Relaxed structures from a DFT study of an interstitial O2 molecule in amorphous InGaZnO4

They can include metastable forms and reference structures, such as a clean host or a free molecule. Learned potentials proposed many of the starting structures, and made any amorphous part.

A periodic cell (Ga24In24O98Zn24, charge -2), relaxed in HSE06:
170
Lattice="12.8387 0 0 0 12.8387 0 0 0 12.8387" pbc="T T T"
O 2.431 6.106 0.153
O 12.605 9.37 0.199
In 6.64 12.188 0.178
In 12.65 12.622 0.213
O 6.701 3.861 0.506
O 9.852 6.673 0.499
O 7.044 9.963 0.466
Zn 3.038 10.615 0.505
O 5.513 1.022 0.636
Zn 11.399 2.81 0.619
In 0.846 7.698 0.693
In 8.469 8.28 0.695
O 9.878 9.814 0.659
In 1.655 2.375 0.855
Ga 5.244 2.798 0.868
O 4.917 6.44 0.969
O 2.756 8.61 0.982
Zn 9.369 11.692 1.113
O 4.767 11.243 1.318
O 1.481 11.662 1.337
Zn 8.501 3.567 1.444
O 12.648 1.563 1.571
Ga 3.422 5.311 1.599
O 11.228 11.979 1.654
Zn 11.608 10.039 1.769
Zn 4.398 0.133 2.039
Zn 10.89 6.033 2.02
O 1.931 4.041 2.096
O 10.527 4.065 2.074
O 7.663 12.043 2.107
O 4.575 3.982 2.299
O 12.772 6.697 2.301
O 2.712 1.185 2.353
In 6.255 10.118 2.479
O 7.632 8.339 2.615
Zn 6.075 6.891 2.671
O 7.649 5.332 2.774
Ga 3.106 8.244 2.828
O 7.833 2.377 2.877
Zn 11.794 0.483 3.041
O 2.859 6.409 3.024
Ga 1.806 12.435 2.974
O 4.877 8.577 3.135
O 5.241 2.018 3.209
Ga 7.579 0.621 3.315
O 1.661 9.079 3.528
O 5.64 0.692 3.6
In 3.165 2.82 3.615
In 6.389 3.868 3.558
In 0.865 5.24 3.58
O 10.091 6.787 3.613
O 11.32 9.386 3.582
Ga 10.653 3.254 3.724
Zn 9.316 8.543 3.718
O 10.379 1.476 3.799
Zn 12.795 8.138 3.831
O 3.154 11.779 4.047
O 0.44 12.754 4.117
Ga 8.767 5.731 4.188
O 12.359 3.749 4.286
O 5.458 5.824 4.282
O 6.163 10.533 4.516
O 2.45 4.425 4.743
O 9.364 4.073 4.816
O 8.204 12.643 4.836
Ga 3.66 5.82 4.883
Zn 2.211 10.276 4.94
O 0.149 6.655 5.03
Zn 5.058 9.001 5.151
Zn 4.204 0.024 5.306
O 9.036 9.539 5.303
O 3.664 1.888 5.385
O 3.464 7.534 5.452
Zn 9.823 0.735 5.554
O 6.639 3.692 5.642
In 11 10.135 5.582
O 8.181 6.393 5.814
Ga 7.114 11.46 5.754
O 11.017 12.134 5.899
O 0.574 10.358 6.041
Ga 8.378 3.338 6.215
In 0.19 12.423 6.236
In 12.557 3.192 6.251
O 3.67 9.973 6.301
In 6.174 6.104 6.395
O 5.84 12.721 6.454
O 10.705 2.45 6.553
In 4.693 3.104 6.636
O 4.304 5.124 6.615
O 6.173 8.208 6.58
Zn 8.106 8.648 6.703
O 0.654 1.504 6.82
Ga 12.786 6.432 6.784
O 8.412 1.593 6.926
O 2.659 12.602 7.021
O 0.713 4.732 7.142
In 3.001 8.113 7.332
O 11.425 9.013 7.266
Zn 9.346 6.02 7.376
O 7.452 10.584 7.424
Ga 6.813 0.939 7.6
O 11.256 5.899 7.704
O 0.947 7.677 7.716
Ga 3.261 11.068 7.725
O 8.643 4.234 7.825
Ga 2.104 1.269 7.903
Ga 0.225 9.752 7.907
O 5.994 2.5 8.108
O 3.127 2.753 8.051
Zn 5.887 9.527 8.191
O 8.925 7.694 8.301
O 12.55 11.54 8.303
In 9.977 2.273 8.452
In 2.237 4.534 8.495
O 2.084 9.844 8.509
O 6.213 5.902 8.581
O 2.974 6.377 8.781
O 4.465 8.404 8.864
Zn 10.541 8.755 8.971
O 4.543 11.075 9.007
O 7.108 0.137 9.205
O 11.863 3.178 9.243
Ga 11.74 5.008 9.245
In 6.964 3.936 9.309
Ga 4.71 6.635 9.359
O 10.278 0.492 9.496
O 1.359 0.802 9.54
In 7.964 11.141 9.521
Ga 11.34 11.849 9.604
Ga 1.051 7.542 9.651
O 12.604 8.919 9.747
O 0.553 5.723 9.754
O 9.936 10.572 9.767
O 7.072 9.212 9.932
Zn 5.343 12.58 9.98
O 8.687 2.704 10.065
In 8.082 7.341 10.168
Zn 3.456 9.675 10.223
O 2.209 3.628 10.453
O 3.974 0.962 10.596
O 10.569 5.386 10.595
In 0.173 2.14 10.706
O 5.378 3.8 10.699
O 7.747 5.341 10.789
Ga 2.403 0.028 10.895
Ga 3.874 2.821 10.948
O 10.024 8.137 10.928
O 2.065 8.167 11.071
O 4.598 6.456 11.152
O 6.317 11.345 11.161
Zn 9.226 4.194 11.31
Zn 0.685 9.936 11.281
O 12.052 11.38 11.312
In 9.495 1.236 11.389
O 2.392 11.094 11.369
In 1.213 5.091 11.691
Ga 6.264 9.44 11.676
Zn 10.731 9.883 11.732
Ga 10.862 6.75 11.812
O 11.525 1.247 11.882
O 4.476 9.173 11.864
O 7.115 7.604 12.073
O 1.427 0.935 12.154
In 6.113 5.485 12.19
O 12.609 6.547 12.204
O 0.206 3.476 12.406
Ga 3.695 7.547 12.399
O 8.629 12.549 12.354
O 9.539 2.95 12.723
O 3.601 3.039 12.796
